Relaxed point defects in Sc2GeS4 (Pnma)

Each is one defect in a periodic cell, named by the atoms that it adds and removes. Nearby atoms may have rearranged, and its site needn't be the most stable one. Unless it was free, the lattice is the bulk crystal's, which may come from another functional.

Cr in place of one Ge atom (CrGe11S48Sc24, charge -4, atomic moments summing to 2.1 μB), loosely relaxed in r2SCAN:
84
Lattice="0 -11.1556 0 -11.8687 0 0 0 0 -13.4515" pbc="T T T"
S -4.481 -8.348 -12.898
S -4.469 -4.623 -12.91
S -4.56 -0.892 -12.811
S -1.067 -8.29 -12.524
S -1.092 -4.703 -12.517
S -1.117 -0.891 -12.525
Sc -6.926 -8.347 -12.289
Sc -6.909 -4.633 -12.305
Sc -7.043 -0.865 -12.214
Sc -11.203 -10.253 -11.989
Sc -11.087 -6.494 -12.047
Sc -11.236 -2.667 -12.029
S -9.495 -4.527 -11.785
S -9.567 -0.881 -11.588
S -9.498 -8.362 -11.433
Ge -2.285 -6.523 -11.279
Ge -2.81 -10.219 -10.591
Ge -2.771 -2.895 -10.617
S -6.462 -6.461 -10.464
S -6.634 -2.829 -10.454
S -6.683 -10.098 -10.384
S -0.602 -10.286 -9.682
S -0.46 -6.541 -9.719
Ge -8.888 -3.346 -9.72
S -0.58 -2.837 -9.685
Cr -8.173 -8.307 -9.426
Ge -8.489 -5.731 -8.983
S -3.533 -0.986 -8.886
S -3.497 -8.545 -8.795
S -3.504 -4.577 -8.826
Sc -5.096 -6.577 -8.267
Sc -5.392 -10.321 -8.177
Sc -5.356 -2.803 -8.16
Sc -0.952 -8.441 -7.914
Sc -0.991 -4.71 -7.91
Sc -0.966 -0.995 -7.864
S -6.96 -0.998 -7.57
S -6.813 -8.344 -7.505
S -6.837 -4.818 -7.526
S -10.361 -8.459 -7.292
S -10.416 -1.021 -7.253
S -10.396 -4.749 -7.225
S -1.383 -10.285 -6.261
S -1.39 -6.581 -6.291
S -1.387 -2.876 -6.257
Sc -10.796 -10.312 -5.628
S -4.824 -10.229 -5.599
Sc -10.827 -6.627 -5.595
S -4.774 -6.489 -5.602
Sc -10.814 -2.83 -5.576
S -4.883 -2.838 -5.636
Sc -6.649 -0.927 -5.106
Sc -6.654 -8.365 -5.004
Sc -6.705 -4.665 -4.989
S -8.374 -10.225 -4.511
S -8.396 -6.527 -4.522
S -8.385 -2.757 -4.504
Ge -3.429 -8.043 -4.26
Ge -3.5 -4.38 -4.294
Ge -3.408 -0.564 -4.169
S -11.324 -8.484 -3.852
S -11.315 -4.757 -3.852
S -11.333 -1.008 -3.83
S -5.357 -8.337 -2.837
S -5.391 -4.599 -2.833
S -5.379 -0.895 -2.845
Ge -9.308 -5.174 -2.57
Ge -9.332 -8.874 -2.53
Ge -9.355 -1.43 -2.522
S -2.47 -10.275 -2.196
S -2.461 -6.552 -2.21
S -2.454 -2.829 -2.168
Sc -0.773 -8.385 -1.614
Sc -0.785 -4.691 -1.617
Sc -0.792 -0.982 -1.55
S -10.891 -10.23 -1.087
Sc -4.887 -10.232 -1.055
S -10.847 -6.549 -1.124
Sc -4.874 -6.487 -1.088
S -10.896 -2.833 -1.113
Sc -4.873 -2.732 -1.05
S -7.341 -10.192 -0.476
S -7.319 -6.496 -0.497
S -7.314 -2.735 -0.461

Cr in place of one Ge atom (CrGe11S48Sc24, charge -3, atomic moments summing to 4 μB), loosely relaxed in r2SCAN:
84
Lattice="0 -11.1556 0 -11.8687 0 0 0 0 -13.4515" pbc="T T T"
S -4.474 -8.342 -12.929
S -4.467 -4.618 -12.932
S -4.558 -0.888 -12.842
S -1.074 -8.293 -12.511
S -1.116 -4.68 -12.472
S -1.123 -0.916 -12.478
Sc -6.916 -8.332 -12.295
Sc -6.898 -4.639 -12.298
Sc -7.037 -0.851 -12.217
Sc -11.193 -10.23 -11.953
Sc -11.112 -6.495 -12.001
Sc -11.169 -2.659 -11.971
S -9.486 -4.56 -11.757
S -9.552 -0.845 -11.577
S -9.501 -8.34 -11.444
Ge -2.34 -6.552 -11.227
Ge -2.609 -2.952 -10.799
Ge -2.731 -10.321 -10.662
S -6.472 -6.469 -10.461
S -6.64 -2.825 -10.462
S -6.686 -10.088 -10.402
S -0.567 -10.298 -9.66
S -0.472 -6.556 -9.7
Ge -8.894 -3.326 -9.722
S -0.526 -2.855 -9.665
Cr -8.204 -8.297 -9.434
S -3.484 -8.526 -8.852
Ge -8.541 -5.706 -8.921
S -3.488 -4.592 -8.886
S -3.51 -0.96 -8.924
Sc -5.083 -6.582 -8.296
Sc -5.355 -10.303 -8.238
Sc -5.3 -2.784 -8.219
Sc -0.987 -8.448 -7.902
Sc -1.029 -4.732 -7.907
Sc -0.977 -1.005 -7.861
S -6.924 -0.993 -7.599
S -6.801 -8.347 -7.521
S -6.811 -4.797 -7.542
S -10.382 -8.464 -7.269
S -10.404 -4.776 -7.207
S -10.418 -1.035 -7.227
S -1.394 -10.297 -6.251
S -1.406 -6.588 -6.268
S -1.393 -2.889 -6.251
S -4.883 -2.833 -5.652
Sc -10.805 -10.326 -5.621
S -4.843 -10.221 -5.619
Sc -10.84 -6.646 -5.577
S -4.809 -6.51 -5.614
Sc -10.819 -2.847 -5.572
Sc -6.66 -0.926 -5.147
Sc -6.668 -8.373 -5.028
Sc -6.687 -4.656 -5.024
S -8.358 -10.23 -4.528
S -8.376 -6.516 -4.523
S -8.368 -2.779 -4.509
Ge -3.42 -8.024 -4.27
Ge -3.429 -4.303 -4.236
Ge -3.408 -0.55 -4.185
S -11.346 -8.5 -3.825
S -11.338 -4.766 -3.825
S -11.339 -1.028 -3.806
S -5.358 -8.333 -2.869
S -5.378 -4.588 -2.862
S -5.387 -0.889 -2.88
Ge -9.383 -8.83 -2.462
Ge -9.364 -5.11 -2.486
Ge -9.366 -1.397 -2.483
S -2.471 -10.289 -2.184
S -2.463 -6.55 -2.203
S -2.464 -2.834 -2.17
Sc -0.805 -8.404 -1.602
Sc -0.8 -4.7 -1.588
Sc -0.8 -0.991 -1.532
S -10.898 -10.243 -1.061
Sc -4.909 -10.224 -1.074
S -10.848 -6.554 -1.093
Sc -4.888 -6.482 -1.106
S -10.892 -2.839 -1.077
Sc -4.911 -2.724 -1.064
S -7.352 -10.18 -0.484
S -7.328 -6.485 -0.508
S -7.337 -2.738 -0.455

Cr in place of one Ge atom (CrGe11S48Sc24, charge -1, atomic moments summing to 4 μB), loosely relaxed in r2SCAN:
84
Lattice="0 -11.1556 0 -11.8687 0 0 0 0 -13.4515" pbc="T T T"
S -4.481 -4.703 -12.956
S -4.498 -8.419 -12.915
S -4.486 -0.979 -12.932
S -1.01 -8.313 -12.471
S -1.014 -4.63 -12.496
S -1.041 -0.869 -12.465
Sc -6.927 -4.706 -12.28
Sc -6.925 -0.975 -12.252
Sc -6.946 -8.467 -12.217
Sc -11.07 -10.163 -11.884
Sc -11.051 -6.459 -11.929
Sc -11.117 -2.76 -11.939
S -9.484 -0.917 -11.399
S -9.431 -4.587 -11.337
S -9.438 -8.306 -11.223
Ge -2.534 -9.778 -10.987
Ge -2.471 -6.09 -11.021
Ge -2.55 -2.308 -10.986
S -6.459 -6.58 -10.468
S -6.407 -2.894 -10.471
S -6.689 -10.363 -10.403
S -0.521 -10.107 -9.697
S -0.488 -6.407 -9.701
S -0.516 -2.685 -9.706
Ge -8.462 -7.004 -9.16
Ge -8.42 -3.393 -9.206
Cr -8.524 -0.644 -9.218
S -3.426 -4.667 -8.958
S -3.46 -0.914 -8.979
S -3.476 -8.394 -8.942
Sc -5.277 -10.234 -8.356
Sc -5.107 -6.509 -8.283
Sc -5.067 -2.814 -8.235
Sc -1.005 -8.288 -7.898
Sc -0.974 -4.563 -7.912
Sc -0.99 -0.842 -7.934
S -6.921 -8.301 -7.694
S -6.84 -4.626 -7.66
S -6.794 -1.014 -7.566
S -10.347 -0.838 -7.321
S -10.412 -8.282 -7.242
S -10.387 -4.573 -7.234
S -1.387 -10.161 -6.277
S -1.412 -6.419 -6.276
S -1.374 -2.69 -6.281
S -4.921 -10.2 -5.714
S -4.879 -6.535 -5.673
Sc -10.807 -10.151 -5.628
Sc -10.84 -6.438 -5.603
S -4.816 -2.839 -5.616
Sc -10.804 -2.701 -5.621
Sc -6.776 -8.364 -5.132
Sc -6.748 -4.644 -5.109
Sc -6.727 -0.912 -5.056
S -8.389 -10.22 -4.504
S -8.405 -6.492 -4.493
S -8.384 -2.79 -4.494
Ge -3.546 -8.631 -4.357
Ge -3.507 -4.91 -4.313
Ge -3.43 -1.24 -4.248
S -11.379 -8.308 -3.821
S -11.372 -4.569 -3.831
S -11.373 -0.851 -3.826
S -5.443 -8.43 -2.918
S -5.431 -4.717 -2.906
S -5.39 -0.982 -2.896
Ge -9.436 -4.499 -2.458
Ge -9.459 -8.215 -2.419
Ge -9.485 -0.794 -2.375
S -2.469 -10.189 -2.181
S -2.471 -6.472 -2.179
S -2.476 -2.745 -2.22
Sc -0.857 -8.332 -1.603
Sc -0.843 -4.625 -1.616
Sc -0.851 -0.88 -1.584
Sc -4.924 -10.264 -1.103
Sc -4.946 -6.573 -1.111
S -10.837 -6.478 -1.07
Sc -4.937 -2.841 -1.113
S -10.855 -2.742 -1.071
S -10.843 -10.19 -1.037
S -7.357 -10.282 -0.451
S -7.36 -2.841 -0.453
S -7.37 -6.593 -0.424

Cr in place of one Ge atom (CrGe11S48Sc24, charge +1, atomic moments summing to 2.6 μB), loosely relaxed in r2SCAN:
84
Lattice="0 -11.1556 0 -11.8687 0 0 0 0 -13.4515" pbc="T T T"
S -4.454 -0.953 -12.976
S -4.508 -8.405 -12.907
S -4.518 -4.667 -12.883
S -0.995 -8.331 -12.453
S -0.986 -4.658 -12.5
S -1.007 -0.899 -12.464
Sc -6.886 -0.937 -12.376
Sc -6.959 -8.448 -12.23
Sc -6.955 -4.662 -12.211
Sc -11.055 -10.192 -11.882
Sc -11.051 -6.504 -11.888
Sc -11.118 -2.796 -11.937
S -9.443 -0.97 -11.386
S -9.43 -8.344 -11.21
Ge -2.478 -6.117 -11.089
Ge -2.51 -9.8 -10.988
S -9.426 -4.61 -11.009
Ge -2.564 -2.306 -11.017
S -6.474 -6.595 -10.47
S -6.748 -10.438 -10.375
S -6.543 -2.646 -10.422
S -0.505 -10.112 -9.696
S -0.521 -6.407 -9.7
S -0.53 -2.695 -9.721
Cr -8.109 -1.121 -9.454
Ge -8.476 -7.119 -9.149
S -3.476 -8.403 -8.955
S -3.511 -4.661 -9.003
S -3.458 -0.929 -8.979
Ge -8.869 -3.589 -8.822
Sc -5.226 -10.239 -8.338
Sc -5.134 -6.553 -8.323
Sc -5.109 -2.793 -8.265
Sc -1.107 -4.547 -7.972
Sc -1.001 -8.284 -7.9
Sc -0.978 -0.838 -7.949
S -6.905 -8.359 -7.696
S -6.996 -4.626 -7.729
S -6.775 -0.985 -7.544
S -10.303 -0.851 -7.358
S -10.406 -4.536 -7.338
S -10.404 -8.271 -7.244
S -1.36 -10.165 -6.28
S -1.379 -6.38 -6.293
S -1.376 -2.693 -6.297
S -4.893 -10.223 -5.688
S -4.938 -6.473 -5.729
Sc -10.781 -10.153 -5.641
Sc -10.836 -6.49 -5.562
S -4.85 -2.872 -5.643
Sc -10.831 -2.632 -5.604
Sc -6.737 -8.375 -5.135
Sc -6.768 -4.661 -5.12
Sc -6.716 -0.925 -5.018
S -8.374 -10.231 -4.482
S -8.408 -6.515 -4.497
S -8.407 -2.795 -4.508
Ge -3.466 -8.68 -4.284
Ge -3.552 -4.902 -4.346
Ge -3.426 -1.257 -4.257
S -11.338 -4.543 -3.869
S -11.342 -8.299 -3.816
S -11.35 -0.814 -3.828
S -5.416 -8.393 -2.922
S -5.457 -4.715 -2.904
S -5.38 -0.986 -2.893
Ge -9.388 -4.296 -2.485
Ge -9.392 -8.013 -2.431
Ge -9.422 -0.582 -2.403
S -2.459 -10.172 -2.249
S -2.464 -2.748 -2.234
S -2.471 -6.471 -2.136
Sc -0.828 -8.305 -1.589
Sc -0.818 -4.628 -1.639
Sc -0.829 -0.883 -1.596
Sc -4.892 -10.225 -1.136
Sc -4.944 -6.541 -1.086
S -10.857 -2.756 -1.064
Sc -4.91 -2.849 -1.121
S -10.856 -10.192 -1.028
S -10.835 -6.469 -1.043
S -7.349 -10.229 -0.505
S -7.362 -2.858 -0.456
S -7.394 -6.532 -0.369

Cr in place of one Ge atom (CrGe11S48Sc24, charge +1, atomic moments summing to 2.7 μB), loosely relaxed in HSE06:
84
Lattice="0 -11.1556 0 -11.8687 0 0 0 0 -13.4515" pbc="T T T"
S -4.46 -0.955 -12.977
S -4.512 -8.411 -12.909
S -4.52 -4.669 -12.887
S -0.99 -8.343 -12.456
S -0.982 -4.664 -12.504
S -1.001 -0.908 -12.463
Sc -6.889 -0.942 -12.371
Sc -6.96 -8.448 -12.235
Sc -6.949 -4.67 -12.211
Sc -11.057 -10.207 -11.882
Sc -11.071 -6.51 -11.901
Sc -11.122 -2.79 -11.937
S -9.441 -0.987 -11.387
S -9.433 -8.335 -11.24
Ge -2.496 -6.117 -11.084
Ge -2.528 -9.797 -10.978
S -9.421 -4.618 -10.987
Ge -2.587 -2.306 -11.007
S -6.475 -6.603 -10.472
S -6.751 -10.458 -10.358
S -6.525 -2.654 -10.412
S -0.515 -10.102 -9.697
S -0.534 -6.399 -9.705
S -0.547 -2.691 -9.724
Cr -8.089 -1.166 -9.432
Ge -8.487 -7.115 -9.175
S -3.481 -8.395 -8.956
S -3.513 -4.659 -9.003
S -3.455 -0.922 -8.984
Ge -8.861 -3.607 -8.827
Sc -5.225 -10.23 -8.332
Sc -5.146 -6.548 -8.315
Sc -5.099 -2.794 -8.252
Sc -1.103 -4.541 -7.978
Sc -0.969 -0.835 -7.957
Sc -1.001 -8.277 -7.901
S -6.898 -8.351 -7.699
S -6.989 -4.627 -7.731
S -6.762 -0.992 -7.546
S -10.403 -4.528 -7.344
S -10.307 -0.852 -7.348
S -10.409 -8.262 -7.242
S -1.348 -10.161 -6.284
S -1.375 -6.369 -6.296
S -1.371 -2.685 -6.301
S -4.911 -10.214 -5.68
S -4.955 -6.457 -5.721
Sc -10.776 -10.147 -5.64
Sc -10.841 -6.489 -5.555
S -4.863 -2.871 -5.63
Sc -10.829 -2.629 -5.601
Sc -6.729 -8.364 -5.138
Sc -6.767 -4.653 -5.116
Sc -6.708 -0.919 -5.011
S -8.373 -10.223 -4.473
S -8.413 -6.506 -4.488
S -8.406 -2.786 -4.503
Ge -3.45 -8.692 -4.267
Ge -3.549 -4.9 -4.335
Ge -3.4 -1.265 -4.241
S -11.331 -4.535 -3.873
S -11.335 -8.296 -3.815
S -11.346 -0.807 -3.83
S -5.41 -8.392 -2.922
S -5.456 -4.716 -2.901
S -5.37 -0.986 -2.894
Ge -9.377 -4.278 -2.495
Ge -9.38 -7.998 -2.443
Ge -9.412 -0.56 -2.419
S -2.467 -10.181 -2.259
S -2.471 -6.48 -2.153
S -2.469 -2.75 -2.242
Sc -0.827 -8.31 -1.589
Sc -0.82 -4.635 -1.646
Sc -0.824 -0.889 -1.589
Sc -4.898 -10.227 -1.139
S -10.851 -6.472 -1.056
Sc -4.938 -6.543 -1.088
S -10.878 -2.764 -1.07
Sc -4.914 -2.847 -1.123
S -10.873 -10.2 -1.032
S -7.346 -10.235 -0.503
S -7.355 -2.866 -0.453
S -7.38 -6.535 -0.375

Cr in place of one Ge atom (CrGe11S48Sc24, atomic moments summing to 3.4 μB), relaxed in HSE06:
84
Lattice="0 -11.1556 0 -11.8687 0 0 0 0 -13.4515" pbc="T T T"
S -4.485 -4.697 -12.957
S -4.501 -8.422 -12.929
S -4.503 -0.979 -12.935
S -0.989 -8.302 -12.466
S -0.967 -4.618 -12.493
S -1.004 -0.892 -12.48
Sc -6.924 -4.711 -12.275
Sc -6.944 -8.461 -12.229
Sc -6.939 -0.98 -12.245
Sc -11.069 -10.167 -11.902
Sc -11.033 -6.456 -11.92
Sc -11.073 -2.739 -11.923
S -9.43 -8.309 -11.231
S -9.388 -4.592 -11.217
S -9.483 -0.883 -11.234
Ge -2.542 -9.786 -10.99
Ge -2.447 -6.098 -11.05
Ge -2.531 -2.342 -11.028
S -6.452 -6.597 -10.48
S -6.415 -2.883 -10.468
S -6.728 -10.382 -10.349
S -0.523 -10.116 -9.709
S -0.483 -6.41 -9.705
S -0.519 -2.697 -9.72
Ge -8.456 -7.002 -9.17
Ge -8.395 -3.319 -9.182
S -3.466 -8.398 -8.969
S -3.432 -4.662 -8.961
S -3.459 -0.92 -9.002
Cr -8.557 -0.275 -9.017
Sc -5.228 -10.229 -8.32
Sc -5.105 -6.514 -8.306
Sc -5.062 -2.819 -8.267
Sc -0.999 -0.852 -7.962
Sc -0.991 -8.299 -7.907
Sc -0.975 -4.574 -7.916
S -6.895 -8.315 -7.695
S -6.879 -4.639 -7.717
S -6.801 -0.989 -7.566
S -10.327 -0.839 -7.34
S -10.403 -8.303 -7.24
S -10.39 -4.597 -7.238
S -1.376 -10.181 -6.292
S -1.409 -6.435 -6.292
S -1.356 -2.687 -6.299
S -4.919 -10.196 -5.692
S -4.926 -6.491 -5.699
Sc -10.817 -10.149 -5.61
Sc -10.848 -6.453 -5.6
S -4.859 -2.833 -5.648
Sc -10.796 -2.74 -5.63
Sc -6.775 -8.344 -5.128
Sc -6.785 -4.637 -5.126
Sc -6.742 -0.894 -5.046
S -8.401 -10.204 -4.503
S -8.415 -6.482 -4.486
S -8.397 -2.767 -4.498
Ge -3.551 -4.864 -4.355
Ge -3.514 -8.624 -4.318
Ge -3.444 -1.209 -4.265
S -11.377 -8.324 -3.816
S -11.37 -4.586 -3.831
S -11.363 -0.887 -3.842
S -5.433 -8.42 -2.922
S -5.451 -4.706 -2.924
S -5.393 -0.985 -2.903
Ge -9.464 -8.308 -2.402
Ge -9.445 -4.603 -2.44
Ge -9.474 -0.884 -2.398
S -2.477 -10.202 -2.232
S -2.472 -6.487 -2.189
S -2.484 -2.754 -2.239
Sc -0.864 -8.339 -1.596
Sc -0.856 -4.636 -1.625
Sc -0.851 -0.901 -1.605
Sc -4.928 -10.267 -1.112
S -10.86 -10.207 -1.053
Sc -4.936 -6.561 -1.121
S -10.84 -6.486 -1.073
S -10.86 -2.759 -1.068
Sc -4.945 -2.841 -1.117
S -7.356 -10.291 -0.44
S -7.363 -6.588 -0.422
S -7.37 -2.842 -0.434

Cr in place of one Ge atom (CrGe11S48Sc24, charge -1, atomic moments summing to 4 μB), relaxed in HSE06:
84
Lattice="0 -11.1556 0 -11.8687 0 0 0 0 -13.4515" pbc="T T T"
S -4.483 -4.707 -12.956
S -4.49 -8.421 -12.922
S -4.478 -0.982 -12.939
S -1.002 -8.321 -12.465
S -1.011 -4.637 -12.492
S -1.032 -0.881 -12.457
Sc -6.926 -4.706 -12.286
Sc -6.914 -0.973 -12.259
Sc -6.935 -8.463 -12.224
Sc -11.079 -10.166 -11.892
Sc -11.059 -6.462 -11.934
Sc -11.118 -2.761 -11.941
S -9.436 -4.588 -11.372
S -9.482 -0.911 -11.448
S -9.432 -8.301 -11.237
Ge -2.543 -9.781 -10.972
Ge -2.487 -6.089 -11.004
Ge -2.567 -2.318 -10.967
S -6.457 -6.576 -10.472
S -6.407 -2.896 -10.478
S -6.651 -10.347 -10.426
S -0.521 -10.108 -9.693
S -0.494 -6.403 -9.696
S -0.525 -2.684 -9.702
Cr -8.503 -0.637 -9.256
Ge -8.467 -6.982 -9.181
Ge -8.424 -3.417 -9.228
S -3.426 -4.663 -8.96
S -3.46 -0.912 -8.98
S -3.471 -8.392 -8.948
Sc -5.281 -10.226 -8.357
Sc -5.113 -6.507 -8.274
Sc -5.078 -2.815 -8.23
Sc -0.999 -8.288 -7.895
Sc -0.972 -4.564 -7.906
Sc -0.99 -0.841 -7.927
S -6.915 -8.296 -7.701
S -6.807 -4.632 -7.641
S -6.799 -1.007 -7.583
S -10.373 -0.834 -7.289
S -10.415 -8.282 -7.227
S -10.395 -4.573 -7.218
S -1.392 -10.157 -6.274
S -1.413 -6.419 -6.274
S -1.376 -2.689 -6.276
S -4.942 -10.192 -5.711
S -4.89 -6.539 -5.662
Sc -10.822 -10.151 -5.611
Sc -10.85 -6.439 -5.592
S -4.831 -2.835 -5.609
Sc -10.81 -2.704 -5.61
Sc -6.782 -8.364 -5.134
Sc -6.746 -4.646 -5.101
Sc -6.727 -0.909 -5.063
S -8.396 -10.223 -4.49
S -8.41 -6.491 -4.472
S -8.385 -2.788 -4.48
Ge -3.546 -8.634 -4.355
Ge -3.503 -4.912 -4.312
Ge -3.414 -1.251 -4.237
S -11.375 -8.307 -3.81
S -11.367 -4.567 -3.822
S -11.376 -0.854 -3.815
S -5.441 -8.432 -2.92
S -5.423 -4.72 -2.904
S -5.384 -0.985 -2.9
Ge -9.422 -4.475 -2.461
Ge -9.447 -8.195 -2.423
Ge -9.48 -0.775 -2.38
S -2.468 -10.199 -2.195
S -2.469 -6.479 -2.191
S -2.48 -2.753 -2.233
Sc -0.859 -8.338 -1.592
Sc -0.843 -4.633 -1.612
Sc -0.854 -0.886 -1.571
Sc -4.918 -10.266 -1.108
Sc -4.935 -6.573 -1.112
S -10.852 -6.483 -1.075
S -10.872 -2.75 -1.074
Sc -4.932 -2.841 -1.112
S -10.861 -10.199 -1.042
S -7.342 -10.281 -0.457
S -7.349 -2.839 -0.458
S -7.356 -6.594 -0.433

Cr in place of one Ge atom (CrGe11S48Sc24, charge -2, atomic moments summing to 3.5 μB), loosely relaxed in HSE06:
84
Lattice="0 -11.1556 0 -11.8687 0 0 0 0 -13.4515" pbc="T T T"
S -4.451 -8.367 -13.025
S -4.522 -4.661 -12.954
S -4.464 -0.947 -13.018
S -0.992 -8.338 -12.44
S -1.007 -4.626 -12.405
S -1.004 -0.916 -12.426
Sc -6.876 -8.408 -12.295
Sc -6.974 -4.662 -12.28
Sc -6.9 -0.919 -12.279
Sc -11.076 -10.208 -11.878
Sc -11.052 -6.447 -11.892
Sc -11.038 -2.771 -11.864
S -9.396 -8.333 -11.25
S -9.424 -4.631 -11.311
S -9.416 -0.902 -11.294
Ge -2.509 -9.781 -10.981
Ge -2.482 -6.11 -10.96
Ge -2.487 -2.363 -10.968
S -6.231 -10.239 -10.628
S -6.428 -6.543 -10.501
S -6.384 -2.804 -10.485
Cr -8.586 -10.229 -9.858
S -0.523 -10.157 -9.668
S -0.504 -6.449 -9.66
S -0.513 -2.722 -9.655
Ge -8.388 -6.83 -9.173
Ge -8.237 -2.779 -9.002
S -3.474 -8.411 -8.869
S -3.45 -4.7 -8.887
S -3.45 -0.95 -8.881
Sc -5.231 -10.269 -8.38
Sc -5.128 -6.55 -8.263
Sc -5.069 -2.809 -8.229
Sc -1 -8.343 -7.868
Sc -0.991 -4.625 -7.86
Sc -0.987 -0.902 -7.864
S -6.958 -8.367 -7.766
S -6.886 -4.629 -7.693
S -6.931 -1.008 -7.739
S -10.424 -8.364 -7.196
S -10.428 -4.647 -7.179
S -10.413 -0.919 -7.194
S -1.418 -10.203 -6.241
S -1.425 -6.491 -6.239
S -1.417 -2.766 -6.235
S -4.962 -10.237 -5.752
S -4.936 -6.581 -5.703
S -4.892 -2.738 -5.663
Sc -10.849 -10.229 -5.569
Sc -10.863 -6.506 -5.57
Sc -10.85 -2.788 -5.57
Sc -6.831 -8.345 -5.181
Sc -6.823 -0.948 -5.17
Sc -6.697 -4.626 -5.147
S -8.41 -10.217 -4.523
Ge -3.637 -8.356 -4.473
S -8.396 -6.452 -4.522
S -8.386 -2.822 -4.535
Ge -3.623 -0.922 -4.453
Ge -3.247 -4.625 -3.969
S -11.376 -8.397 -3.77
S -11.373 -4.677 -3.766
S -11.385 -0.959 -3.766
S -5.472 -8.377 -2.968
S -5.467 -0.939 -2.958
S -5.388 -4.659 -2.923
Ge -9.407 -4.883 -2.452
Ge -9.465 -8.574 -2.368
Ge -9.496 -1.102 -2.332
S -2.445 -10.261 -2.167
S -2.464 -6.47 -2.198
S -2.472 -2.898 -2.184
Sc -0.865 -8.412 -1.567
Sc -0.869 -0.965 -1.555
Sc -0.768 -4.695 -1.486
Sc -4.905 -10.239 -1.186
Sc -4.946 -6.509 -1.141
Sc -4.959 -2.808 -1.131
S -10.856 -10.27 -1.018
S -10.839 -6.572 -1.018
S -10.863 -2.798 -0.999
S -7.345 -10.241 -0.487
S -7.363 -6.532 -0.462
S -7.368 -2.794 -0.452

Cr in place of one Ge atom (CrGe11S48Sc24, charge +4), loosely relaxed in HSE06:
84
Lattice="0 -11.1556 0 -11.8687 0 0 0 0 -13.4515" pbc="T T T"
S -4.463 -8.533 -12.766
S -4.527 -4.768 -12.811
S -4.408 -1.133 -12.664
S -0.915 -0.808 -12.704
S -0.995 -4.724 -12.562
S -1.049 -8.385 -12.459
Sc -6.98 -8.494 -12.2
Sc -6.976 -4.755 -12.185
Sc -7.06 -1.04 -12.198
Sc -10.983 -10.185 -11.983
Sc -11.278 -2.806 -11.991
Sc -11.105 -6.492 -11.869
S -9.433 -8.319 -11.254
S -9.561 -1.041 -11.236
Ge -2.618 -5.953 -11.091
Ge -2.715 -0.903 -11.134
S -9.468 -4.583 -10.973
Ge -2.404 -9.548 -10.924
S -6.488 -6.658 -10.454
S -6.721 -2.685 -10.266
S -7.009 -10.571 -10.166
S -1.155 -2.434 -10.096
S -0.431 -10.019 -9.752
S -0.589 -6.333 -9.725
Ge -8.533 -7.11 -9.161
Cr -8.312 -1.146 -9.24
S -3.453 -8.492 -9.102
S -3.61 -4.683 -8.986
Ge -8.836 -3.625 -8.873
S -3.609 -0.874 -8.921
Sc -5.183 -6.553 -8.3
Sc -5.36 -10.256 -8.221
Sc -5.179 -2.837 -8.19
Sc -0.915 -0.802 -8.065
Sc -1.197 -4.503 -8.034
Sc -0.946 -8.227 -7.917
S -7.041 -4.668 -7.704
S -10.148 -0.937 -7.663
S -6.923 -8.333 -7.646
S -10.46 -4.506 -7.462
S -6.866 -1.039 -7.457
S -10.369 -8.215 -7.288
S -1.24 -10.18 -6.369
S -1.304 -2.609 -6.399
S -1.367 -6.315 -6.339
Sc -10.68 -10.094 -5.699
S -4.924 -6.487 -5.7
Sc -10.77 -2.675 -5.679
S -4.895 -10.244 -5.644
Sc -10.808 -6.447 -5.585
S -4.854 -2.876 -5.592
Sc -6.663 -8.359 -5.099
Sc -6.705 -4.677 -5.078
Sc -6.614 -0.945 -4.936
S -8.336 -10.236 -4.487
S -8.39 -6.505 -4.486
S -8.382 -2.801 -4.519
Ge -3.389 -8.767 -4.174
Ge -3.453 -5.017 -4.237
Ge -3.35 -1.357 -4.169
S -11.227 -0.8 -3.966
S -11.295 -8.299 -3.89
S -11.287 -4.509 -3.918
S -5.359 -8.483 -2.831
S -5.406 -4.808 -2.837
S -5.303 -1.064 -2.76
Ge -9.299 -4.234 -2.578
Ge -9.339 -7.983 -2.473
Ge -9.285 -0.507 -2.521
S -2.449 -10.236 -2.243
S -2.453 -6.527 -2.181
S -2.444 -2.805 -2.226
Sc -0.711 -0.93 -1.795
Sc -0.775 -8.358 -1.669
Sc -0.742 -4.677 -1.654
Sc -4.826 -10.281 -1.06
S -10.802 -10.199 -1.133
Sc -4.853 -3.005 -1.082
S -10.865 -2.777 -1.089
S -10.867 -6.557 -1.039
Sc -4.879 -6.632 -1.033
S -7.258 -10.365 -0.399
S -7.343 -6.628 -0.359
S -7.291 -2.888 -0.378
